Orthorhombic BaCu4Se3 from first principles

The starting structure is a guess, made by putting other elements into another crystal's structure, and relaxing or resizing it with learned potentials.

r2SCAN: meta-GGA DFT (VASP), gave the structure
HSE06: hybrid DFT (VASP), at the r2SCAN geometry
PBEsol: plane-wave DFT (GPAW), relaxed for itself
SevenNet-0: machine-learned potential, relaxed for itself

Computing times, on virtual CPUs of a shared Intel Xeon server
Method | k-points | One run
r2SCAN (VASP) | 7×7×3 | not given
r2SCAN (GPAW) | 7×7×3 | 9.3 min on 8 CPUs
PBEsol (GPAW) | 7×7×3 | 3.3 min on 8 CPUs
HSE06 (VASP) | 4×4×2 | not given
SevenNet-0 | n/a | under 1 s on 1 CPU
One run is the wall time to compute the 16-atom cell from scratch, at fixed geometry with those k-points, plus any analysis of its bands, orbitals and charges, which differs between methods.

The density of states is a broadened average over interpolated bands, and can be 20% or more from the value at the Fermi level itself.

The crystal is orthorhombic (Cmcm). Its primitive cell in POSCAR format:
BaCu4Se3
1.0
-7.5439 0 2.0526
7.5439 0 2.0526
0 10.3446 0
Cu Se Ba
8 6 2
Direct
0.9989 0.0011 0.1236
0.0011 0.9989 0.8764
0.0011 0.9989 0.6236
0.9989 0.0011 0.3764
0.5841 0.4159 0.5111
0.4159 0.5841 0.4889
0.4159 0.5841 0.0111
0.5841 0.4159 0.9889
0.4412 0.5588 0.25
0.5588 0.4412 0.75
0.8484 0.1516 0.5526
0.1516 0.8484 0.4474
0.1516 0.8484 0.0526
0.8484 0.1516 0.9474
0.7583 0.2417 0.25
0.2417 0.7583 0.75

Property | Method and value
Band gap (eV) | r2SCAN gives 0.12, HSE06 gives 0.74, PBEsol gives 0.00
Formation energy (eV/atom) | r2SCAN gives −0.716, PBEsol gives −0.594, SevenNet-0 gives −0.608
Volume per atom (Å³) | r2SCAN gives 20.02, PBEsol gives 19.37, SevenNet-0 gives 20.41
Bulk modulus (GPa) | SevenNet-0 gives 50
Density of states within 0.4 eV of E_F (states/eV per atom) | PBEsol gives 0.09

At 0 K, SevenNet-0 finds no imaginary vibration in a supercell of 64 atoms.